Relaxed structures: I-42d CuBSe2(101) on R3c BiAlO3(11-20)

3 cells of CuBSe2(101) on 2 of BiAlO3(11-20), with [13-1] along [1-100]; the film is strained by −1.9% and −4.1% in the plane and +2.6% along its normal. The learned potential PET-MAD placed the film on the substrate, for up to three pairs of terminations. DFT then relaxed up to 6 Å on each side of the interface, with the rest of the substrate held and the rest of the film rigid, and the same atoms of each slab alone.

The interface (28 Al, 24 B, 28 Bi, 24 Cu, 84 O and 48 Se atoms), relaxed in r2SCAN+rVV10:
236
Lattice="-5.315 7.5934 0 -5.4606 -7.5934 0 0 0 51.2" pbc="T T F"
O -8.687 2.393 6.779
O -3.3 2.393 6.779
O -9.329 -1.748 6.96
O -3.941 -1.748 6.96
Bi -4.571 -3.703 7.569
O -7.458 0.109 7.635
O -2.07 0.109 7.635
Bi -4.498 3.89 7.569
Bi -10.605 0.002 8.018
Bi -5.217 0.002 8.018
Al -7.951 -1.551 8.215
Al -2.563 -1.551 8.215
Al -7.76 1.836 8.165
Al -2.372 1.836 8.165
O -8.017 -3.367 8.481
O -2.629 -3.367 8.481
O -6.321 -5.665 9.159
O -6.248 1.928 9.159
O -6.332 -1.427 9.282
O -6.259 6.167 9.282
O -9.15 -1.147 9.488
O -3.762 -1.147 9.488
O -8.953 1.906 9.533
O -3.565 1.906 9.533
O -4.905 -3.526 10.477
O -4.832 4.067 10.477
Al -5.205 -5.441 10.649
Al -5.133 2.152 10.649
Al -5.121 -1.661 10.733
Al -5.048 5.932 10.733
Bi -8.084 -3.668 10.781
Bi -2.697 -3.668 10.781
Bi -8.094 0.222 10.918
Bi -2.706 0.223 10.918
O -10.375 0.295 11.084
O -4.987 0.295 11.084
O -6.449 -5.196 12.025
O -8.934 -1.738 11.972
O -3.546 -1.738 11.972
O -6.376 2.397 12.025
O -9.049 2.326 12.124
O -3.662 2.326 12.124
O -6.23 -1.729 12.251
O -6.157 5.865 12.251
O -7.623 0.262 13.226
O -2.235 0.262 13.226
Bi -5.361 -3.753 13.44
Al -7.789 -1.68 13.44
Al -2.401 -1.68 13.44
Bi -10.713 0.044 13.44
Bi -5.325 0.044 13.44
Al -7.752 2.116 13.44
Al -2.364 2.116 13.44
Bi -5.289 3.841 13.44
O -7.659 -3.535 13.654
O -7.587 4.058 13.654
O -6.266 -5.525 14.629
O -6.193 2.068 14.629
O -9.136 -1.425 14.713
O -3.748 -1.425 14.713
O -6.442 -1.425 14.842
O -1.055 -1.425 14.842
O -8.887 2.068 14.927
O -3.5 2.068 14.927
O -4.965 -3.535 15.902
O -4.893 4.058 15.902
Al -5.131 -5.477 16.116
Bi -8.055 -3.753 16.116
Al -5.095 -1.68 16.116
Bi -8.019 0.044 16.116
Bi -2.631 0.044 16.116
Al -5.058 2.116 16.116
Bi -7.983 3.841 16.116
Al -5.022 5.913 16.116
O -10.317 0.262 16.329
O -4.929 0.262 16.329
O -8.924 -1.729 17.304
O -3.536 -1.729 17.304
O -6.479 -5.222 17.389
O -6.406 2.372 17.389
O -3.785 -5.222 17.518
O -3.712 2.372 17.518
O -6.23 -1.729 17.602
O -6.157 5.865 17.602
O -7.623 0.262 18.577
O -2.235 0.262 18.577
Bi -5.361 -3.753 18.791
Al -7.789 -1.68 18.791
Al -2.401 -1.68 18.791
Bi -10.713 0.044 18.791
Bi -5.325 0.044 18.791
Al -7.752 2.116 18.791
Al -2.364 2.116 18.791
Bi -5.289 3.841 18.791
O -7.659 -3.535 19.005
O -7.586 4.058 19.005
O -9.166 -1.404 20.024
O -3.791 -1.391 19.974
O -6.328 -5.519 20.075
O -3.611 2.03 20.138
O -6.269 2.081 20.08
O -6.459 -1.456 20.249
O -1.052 -1.44 20.241
O -8.98 2.003 20.198
O -4.929 -3.526 21.305
Bi -2.686 0.177 21.296
O -4.865 4.046 21.313
Bi -7.995 0.169 21.41
Al -5.092 -5.447 21.496
Bi -8.055 -3.696 21.463
Bi -2.654 -3.678 21.512
Al -5.069 -1.658 21.501
Al -5.055 2.101 21.516
Al -4.975 5.912 21.471
O -4.935 0.231 21.65
O -10.273 0.22 21.756
O -3.368 -1.696 22.425
O -8.836 -1.761 22.533
O -3.514 2.19 22.613
O -8.955 2.26 22.733
O -6.207 -5.523 22.994
O -6.16 2.229 23.063
O -6.06 -1.692 23.2
O -5.933 5.891 23.184
O -7.546 -3.608 23.94
O -7.697 0.221 23.917
Al -2.324 2.148 23.917
O -7.507 4.093 23.936
Bi -5.344 -7.326 24.017
Al -7.765 -1.74 23.952
Al -2.462 -1.647 24.02
O -2.064 0.192 24.047
Al -7.751 2.105 24.02
Bi -5.183 0.136 24.311
Bi -5.279 4.048 24.363
Bi -5.17 -3.442 24.622
O -3.983 -1.569 24.956
O -3.557 1.927 25.236
O -8.542 -1.894 25.544
O -8.415 2.438 25.68
B -3.191 1.999 26.519
Se -6.745 4.959 26.523
Se -6.676 -5.33 26.677
B -8.349 -1.438 26.808
Se -6.481 -0.278 26.779
B -8.268 3.141 26.83
Se -4.529 -3.098 27.47
Se -9.972 -0.326 27.454
Se -4.674 2.44 27.736
B -6.2 -4.008 28.188
B -6.092 1.072 28.25
B -6.101 6.178 28.157
Se -2.4 -0.229 28.325
Se -7.748 -2.705 28.448
Se -7.705 2.257 28.58
Cu -3.995 -1.589 29.31
Cu -9.505 0.965 29.352
Cu -3.936 3.677 29.559
Se -5.868 -5.09 29.937
Se -5.72 5.098 29.926
Se -5.701 -0.03 29.963
Cu -7.465 -1.522 30.448
Cu -2.1 0.879 30.355
Cu -7.413 3.583 30.475
Se -3.877 -2.773 31.341
Se -9.214 -0.232 31.347
Se -3.761 2.266 31.384
B -5.446 -4.049 31.689
B -5.371 1.032 31.706
B -5.337 6.101 31.694
Se -7.082 -2.961 32.286
Se -1.67 -0.43 32.286
Se -7.033 2.101 32.286
B -3.317 -1.499 32.893
B -8.681 1.032 32.893
B -3.269 3.563 32.893
Se -4.922 -5.287 33.244
Se -4.873 -0.225 33.244
Se -4.825 4.837 33.244
Cu -6.623 -1.539 34.095
Cu -1.211 0.992 34.095
Cu -6.574 3.523 34.095
Se -2.919 -2.526 34.666
Se -8.283 0.005 34.666
Se -2.871 2.536 34.666
Cu -4.611 -4.055 35.215
Cu -4.562 1.007 35.215
Cu -4.514 6.069 35.215
Se -6.349 -2.754 36.091
Se -0.937 -0.223 36.091
Se -6.3 2.308 36.091
B -7.912 -4.029 36.44
B -2.5 -1.498 36.44
B -7.864 1.033 36.44
Se -4.199 -5.492 37.035
Se -4.15 -0.43 37.035
Se -4.102 4.632 37.035
B -5.846 -6.561 37.642
B -5.798 -1.499 37.642
B -5.749 3.564 37.642
Se -1.991 -2.756 37.993
Se -7.354 -0.225 37.993
Se -1.942 2.306 37.993
Cu -3.74 -4.07 38.844
Cu -9.103 -1.539 38.844
Cu -3.691 0.992 38.844
Se -5.426 -2.532 39.409
Se -0.014 -0.001 39.409
Se -5.378 2.53 39.409
Cu -7.149 -4.023 39.933
Cu -1.737 -1.492 39.933
Cu -7.101 1.039 39.933
Se -3.481 -0.23 40.849
Se -8.844 2.301 40.849
Se -3.432 4.832 40.849
B -5.102 -6.549 41.176
B -5.054 -1.487 41.176
B -5.005 3.575 41.176
Se -6.772 -5.478 41.743
Se -6.724 -0.416 41.743
Se -6.675 4.646 41.743
B -2.976 -4.056 42.427
B -8.34 -1.525 42.427
B -2.928 1.006 42.427
Se -4.605 -2.803 42.716
Se -9.969 -0.272 42.716
Se -4.557 2.259 42.716
Cu -6.627 -3.817 43.377
Cu -1.215 -1.285 43.377
Cu -6.579 1.246 43.377
Cu -3.63 -1.373 44.127
Cu -8.994 1.158 44.127
Cu -3.582 3.689 44.127
Se -7.844 -2.065 44.372
Se -2.432 0.466 44.372
Se -7.796 2.997 44.372

The strained slab of I-42d CuBSe2(101) alone (24 B, 24 Cu and 48 Se atoms), relaxed in r2SCAN+rVV10:
96
Lattice="-5.315 7.5934 0 -5.4606 -7.5934 0 0 0 30.72" pbc="T T F"
Se -6.761 -5.386 6.519
Se -6.713 -0.325 6.519
Se -6.664 4.738 6.519
Se -4.593 -3.023 7.205
Se -9.957 -0.492 7.205
Se -4.545 2.039 7.205
B -2.805 -3.829 7.418
B -8.169 -1.298 7.418
B -2.756 1.234 7.418
B -6.145 -4.109 7.988
B -6.096 0.953 7.988
B -6.048 6.015 7.988
Se -7.797 -2.914 8.437
Se -2.385 -0.382 8.437
Se -7.749 2.149 8.437
Cu -4.156 -1.72 9.139
Cu -9.52 0.811 9.139
Cu -4.108 3.342 9.139
Se -5.793 -5.148 9.764
Se -5.744 -0.085 9.764
Se -5.696 4.977 9.764
Cu -7.463 -1.58 10.321
Cu -2.051 0.952 10.321
Cu -7.414 3.483 10.321
Se -3.874 -2.853 11.188
Se -9.238 -0.321 11.188
Se -3.826 2.21 11.188
B -5.431 -4.134 11.537
B -5.382 0.928 11.537
B -5.334 5.99 11.537
Se -7.089 -3.056 12.129
Se -1.677 -0.525 12.129
Se -7.04 2.006 12.129
B -3.324 -1.594 12.735
B -8.687 0.937 12.735
B -3.275 3.468 12.735
Se -4.929 -5.382 13.086
Se -4.88 -0.32 13.086
Se -4.832 4.742 13.086
Cu -6.63 -1.634 13.937
Cu -1.217 0.897 13.937
Cu -6.581 3.428 13.937
Se -2.926 -2.621 14.508
Se -8.29 -0.09 14.508
Se -2.878 2.441 14.508
Cu -4.617 -4.15 15.057
Cu -4.569 0.912 15.057
Cu -4.52 5.974 15.057
Se -6.356 -2.849 15.933
Se -0.943 -0.318 15.933
Se -6.307 2.213 15.933
B -2.507 -1.593 16.282
B -7.871 0.938 16.282
B -2.458 3.469 16.282
Se -4.206 -5.587 16.877
Se -4.157 -0.525 16.877
Se -4.108 4.537 16.877
B -5.853 -6.656 17.484
B -5.804 -1.594 17.484
B -5.756 3.468 17.484
Se -7.361 -0.32 17.835
Se -1.949 2.211 17.835
Se -7.312 4.742 17.835
Cu -3.747 -4.165 18.686
Cu -9.11 -1.634 18.686
Cu -3.698 0.897 18.686
Se -5.433 -2.627 19.251
Se -5.384 2.435 19.251
Se -5.336 7.497 19.251
Cu -7.156 -4.118 19.775
Cu -1.744 -1.587 19.775
Cu -7.107 0.944 19.775
Se -3.487 -0.325 20.691
Se -8.851 2.206 20.691
Se -3.439 4.737 20.691
B -5.109 -6.644 21.018
B -5.06 -1.582 21.018
B -5.012 3.48 21.018
Se -6.779 -5.573 21.586
Se -6.731 -0.511 21.586
Se -6.682 4.551 21.586
B -8.347 -1.62 22.269
B -2.934 0.911 22.269
B -8.298 3.442 22.269
Se -4.612 -2.898 22.558
Se -9.976 -0.367 22.558
Se -4.563 2.164 22.558
Cu -6.634 -3.912 23.22
Cu -1.222 -1.38 23.22
Cu -6.585 1.151 23.22
Cu -3.637 -1.468 23.969
Cu -9.001 1.063 23.969
Cu -3.589 3.594 23.969
Se -7.851 -2.16 24.214
Se -2.439 0.371 24.214
Se -7.802 2.902 24.214

The interface (28 Al, 24 B, 28 Bi, 24 Cu, 84 O and 48 Se atoms), relaxed in r2SCAN+rVV10:
236
Lattice="-5.315 7.5934 0 -5.4606 -7.5934 0 0 0 51.2" pbc="T T F"
O -6.673 -5.271 6.758
O -6.6 2.322 6.758
O -6.434 -1.811 6.922
O -6.361 5.783 6.922
Bi -5.611 -3.689 7.656
Bi -5.538 3.904 7.656
Bi -5.542 0.099 7.833
Bi -0.154 0.099 7.833
O -7.725 0.223 7.822
O -2.337 0.223 7.822
Al -7.655 2.039 8.221
Al -2.267 2.039 8.221
Al -7.723 -1.632 8.26
Al -2.335 -1.632 8.26
O -7.673 -3.523 8.366
O -7.6 4.07 8.366
O -6.283 -5.725 9.3
O -9.18 -1.404 9.278
O -3.792 -1.404 9.278
O -6.21 1.868 9.3
O -6.416 -1.289 9.485
O -1.028 -1.289 9.485
O -8.938 2.037 9.476
O -3.55 2.037 9.476
O -4.975 -3.533 10.487
O -4.903 4.061 10.487
Al -5.151 -5.466 10.696
Al -5.092 -1.663 10.701
Al -5.079 2.128 10.696
Al -5.02 5.93 10.701
Bi -8.124 -3.693 10.785
Bi -2.736 -3.693 10.785
Bi -8.056 0.138 10.789
Bi -2.668 0.137 10.789
O -10.279 0.266 11.033
O -4.892 0.266 11.033
O -8.917 -1.753 11.908
O -3.529 -1.753 11.908
O -6.46 -5.225 12.02
O -6.387 2.368 12.02
O -9.074 2.361 12.105
O -3.686 2.361 12.105
O -6.23 -1.729 12.215
O -6.157 5.865 12.215
O -7.623 0.262 13.19
O -2.235 0.262 13.19
Bi -5.361 -3.753 13.404
Al -7.789 -1.68 13.404
Al -2.401 -1.68 13.404
Bi -10.713 0.044 13.404
Bi -5.325 0.044 13.404
Al -7.752 2.116 13.404
Al -2.364 2.116 13.404
Bi -5.289 3.841 13.404
O -7.659 -3.535 13.618
O -7.587 4.058 13.618
O -6.266 -5.525 14.592
O -6.193 2.068 14.592
O -9.136 -1.425 14.677
O -3.748 -1.425 14.677
O -6.442 -1.425 14.806
O -1.055 -1.425 14.806
O -8.887 2.068 14.891
O -3.5 2.068 14.891
O -4.965 -3.535 15.865
O -4.893 4.058 15.865
Al -5.131 -5.477 16.079
Bi -8.055 -3.753 16.079
Al -5.095 -1.68 16.079
Bi -8.019 0.044 16.079
Bi -2.631 0.044 16.079
Al -5.058 2.116 16.079
Bi -7.983 3.841 16.079
Al -5.022 5.913 16.079
O -10.317 0.262 16.293
O -4.929 0.262 16.293
O -8.924 -1.729 17.268
O -3.536 -1.729 17.268
O -6.479 -5.222 17.352
O -6.406 2.372 17.352
O -3.785 -5.222 17.482
O -3.712 2.372 17.482
O -6.23 -1.729 17.566
O -6.157 5.865 17.566
O -7.623 0.262 18.541
O -2.235 0.262 18.541
Bi -5.361 -3.753 18.755
Al -7.789 -1.68 18.755
Al -2.401 -1.68 18.755
Bi -10.713 0.044 18.755
Bi -5.325 0.044 18.755
Al -7.752 2.116 18.755
Al -2.364 2.116 18.755
Bi -5.289 3.841 18.755
O -7.659 -3.535 18.969
O -7.586 4.058 18.969
O -6.146 2.04 19.84
O -6.251 -5.539 19.994
O -9.168 -1.456 20.018
O -3.707 -1.491 20.082
O -6.419 -1.426 20.122
O -1.04 -1.382 20.197
O -3.493 2.055 20.241
O -8.875 2.145 20.289
O -4.991 4.045 21.222
Al -5.097 -5.407 21.447
O -5.191 -3.505 21.418
Al -5.11 -1.616 21.448
Bi -7.91 0.131 21.4
Bi -2.693 0.121 21.399
Al -5.076 2.077 21.417
Bi -8.174 -3.627 21.48
O -4.847 0.252 21.53
Bi -7.825 3.852 21.466
Al -5.025 5.942 21.463
O -10.273 0.34 21.742
O -6.67 2.071 22.295
O -8.985 -1.788 22.578
O -3.568 -1.834 22.747
O -3.75 2.353 22.837
O -3.814 -5.001 22.907
O -6.284 -1.435 22.863
O -6.288 -5.429 23.067
O -6.041 6.041 23.079
O -8.246 0.329 23.712
Bi -5.302 -3.504 23.904
O -7.544 -3.415 23.947
Al -7.746 -1.555 23.881
Al -7.601 2.068 23.865
Bi -5.272 -7.326 23.983
Al -2.272 -1.744 23.995
O -2.39 0.249 24.008
Al -2.405 2.137 24
O -7.225 3.94 24.013
Bi -4.984 -0.092 24.77
O -6.105 1.709 24.836
Bi -5.171 3.688 24.778
O -7.056 -0.916 25.458
O -2.601 2.453 25.707
O -2.536 -1.887 25.752
Se -3.812 -4.564 26.375
Se -9.367 -1.855 26.648
B -2.58 -2.735 26.797
B -7.482 -1.047 26.78
B -2.447 1.96 26.961
Se -4.221 0.761 27.167
Se -0.694 0.804 27.321
Se -6.101 3.587 27.427
Se -5.918 -2.027 27.664
B -4.444 -5.818 27.969
B -4.403 4.47 28.192
Se -8.11 0.549 28.287
B -4.524 -0.77 28.427
Se -2.89 -1.914 28.644
Se -2.863 3.186 28.589
Cu -1.108 -0.505 29.246
Cu -6.545 1.989 29.256
Cu -6.516 -3.28 29.522
Se -4.808 -4.807 29.855
Se -4.767 5.518 29.942
Se -4.92 0.361 30.077
Cu -8.464 -0.541 30.358
Cu -3.177 -3.263 30.502
Cu -3.146 1.851 30.487
Se -1.364 0.584 31.34
Se -6.692 3.125 31.337
Se -6.808 -1.935 31.387
B -5.244 -5.753 31.682
B -5.133 4.421 31.689
B -5.225 -0.698 31.768
Se -3.548 -1.749 32.297
Se -8.911 0.782 32.297
Se -3.499 3.313 32.297
B -7.312 -3.212 32.904
B -1.9 -0.68 32.904
B -7.264 1.851 32.904
Se -5.756 -4.485 33.255
Se -5.707 0.577 33.255
Se -5.659 5.639 33.255
Cu -4.007 -3.171 34.106
Cu -9.37 -0.64 34.106
Cu -3.958 1.891 34.106
Se -7.71 -2.184 34.676
Se -2.298 0.347 34.676
Se -7.661 2.878 34.676
Cu -6.067 -5.718 35.226
Cu -6.019 -0.655 35.226
Cu -5.97 4.407 35.226
Se -4.281 -1.956 36.102
Se -9.644 0.575 36.102
Se -4.232 3.106 36.102
B -8.129 -3.212 36.451
B -2.717 -0.681 36.451
B -8.081 1.85 36.451
Se -6.479 -4.28 37.046
Se -6.43 0.782 37.046
Se -6.382 5.844 37.046
B -4.832 -3.212 37.652
B -10.195 -0.68 37.652
B -4.783 1.851 37.652
Se -3.275 -4.485 38.004
Se -8.639 -1.954 38.004
Se -3.227 0.577 38.004
Cu -6.889 -0.64 38.855
Cu -1.477 1.891 38.855
Cu -6.841 4.422 38.855
Se -5.252 -7.241 39.419
Se -5.203 -2.178 39.419
Se -5.155 2.884 39.419
Cu -3.48 -0.688 39.943
Cu -8.844 1.844 39.943
Cu -3.432 4.375 39.943
Se -7.149 -4.48 40.86
Se -1.737 -1.949 40.86
Se -7.1 0.582 40.86
B -5.576 -3.223 41.186
B -5.527 1.839 41.186
B -5.479 6.901 41.186
Se -3.906 -4.294 41.754
Se -9.269 -1.763 41.754
Se -3.857 0.768 41.754
B -2.29 -3.185 42.438
B -7.653 -0.654 42.438
B -2.241 1.877 42.438
Se -6.024 -1.907 42.727
Se -0.612 0.624 42.727
Se -5.975 3.155 42.727
Cu -4.002 -0.894 43.388
Cu -9.366 1.637 43.388
Cu -3.954 4.168 43.388
Cu -6.999 -3.337 44.137
Cu -1.587 -0.806 44.137
Cu -6.95 1.725 44.137
Se -2.785 -2.645 44.382
Se -8.149 -0.114 44.382
Se -2.737 2.417 44.382

The strained slab of I-42d CuBSe2(101) alone (24 B, 24 Cu and 48 Se atoms), relaxed in r2SCAN+rVV10:
96
Lattice="-5.315 7.5934 0 -5.4606 -7.5934 0 0 0 30.72" pbc="T T F"
Se -5.859 -5.941 6.508
Se -5.81 -0.878 6.508
Se -5.762 4.184 6.508
Cu -7.032 -4.091 6.746
Cu -1.619 -1.56 6.745
Cu -6.983 0.971 6.745
Cu -4.6 -4.183 7.471
Cu -4.552 0.879 7.471
Cu -4.503 5.942 7.471
Se -7.937 -2.646 8.178
Se -2.525 -0.115 8.178
Se -7.888 2.416 8.178
B -6.3 -1.391 8.46
B -0.888 1.14 8.46
B -6.251 3.671 8.46
Se -4.682 -2.511 9.105
Se -10.046 0.02 9.105
Se -4.633 2.551 9.105
B -3.016 -1.447 9.704
B -8.379 1.084 9.704
B -2.967 3.615 9.704
Se -6.863 -5.233 10.042
Se -6.814 -0.171 10.042
Se -6.765 4.892 10.042
Cu -5.113 -3.938 10.907
Cu -5.064 1.125 10.907
Cu -5.016 6.187 10.907
Se -3.385 -0.404 11.47
Se -8.749 2.127 11.47
Se -3.336 4.658 11.47
Cu -7.083 -1.414 12.011
Cu -1.671 1.117 12.011
Cu -7.034 3.648 12.011
Se -5.345 -2.715 12.886
Se -5.296 2.348 12.886
Se -5.247 7.41 12.886
B -3.781 -1.44 13.235
B -9.144 1.091 13.235
B -3.732 3.623 13.235
Se -2.131 -2.508 13.83
Se -7.494 0.023 13.83
Se -2.082 2.554 13.83
B -5.896 -3.97 14.437
B -5.847 1.092 14.437
B -5.799 6.154 14.437
Se -4.339 -5.244 14.788
Se -4.291 -0.181 14.788
Se -4.242 4.881 14.788
Cu -7.953 -1.399 15.639
Cu -2.541 1.132 15.639
Cu -7.905 3.663 15.639
Se -6.293 -2.943 16.209
Se -0.881 -0.412 16.209
Se -6.245 2.12 16.209
Cu -4.602 -1.414 16.759
Cu -9.966 1.117 16.759
Cu -4.554 3.648 16.759
Se -2.864 -2.715 17.635
Se -8.227 -0.183 17.635
Se -2.815 2.348 17.635
B -6.712 -3.971 17.984
B -1.3 -1.44 17.984
B -6.664 1.092 17.984
Se -5.062 -5.039 18.579
Se -5.014 0.023 18.579
Se -4.965 5.085 18.579
B -3.399 -3.969 19.179
B -8.763 -1.438 19.179
B -3.351 1.093 19.179
Se -7.212 -2.712 19.532
Se -1.8 -0.181 19.532
Se -7.164 2.35 19.532
Cu -5.484 -6.501 20.375
Cu -5.435 -1.439 20.375
Cu -5.387 3.624 20.375
Se -3.751 -2.959 20.953
Se -9.114 -0.428 20.953
Se -3.702 2.103 20.953
Cu -7.56 -3.881 21.534
Cu -2.148 -1.35 21.534
Cu -7.511 1.182 21.534
Se -5.78 -5.186 22.305
Se -5.732 -0.124 22.305
Se -5.683 4.939 22.305
B -4.101 -3.998 22.741
B -9.464 -1.467 22.741
B -4.052 1.064 22.741
B -6.118 -1.73 23.342
B -0.706 0.801 23.342
B -6.07 3.332 23.342
Se -7.899 -2.562 23.489
Se -2.487 -0.031 23.489
Se -7.851 2.5 23.489
Se -4.65 -2.697 24.218
Se -10.014 -0.166 24.218
Se -4.602 2.365 24.218
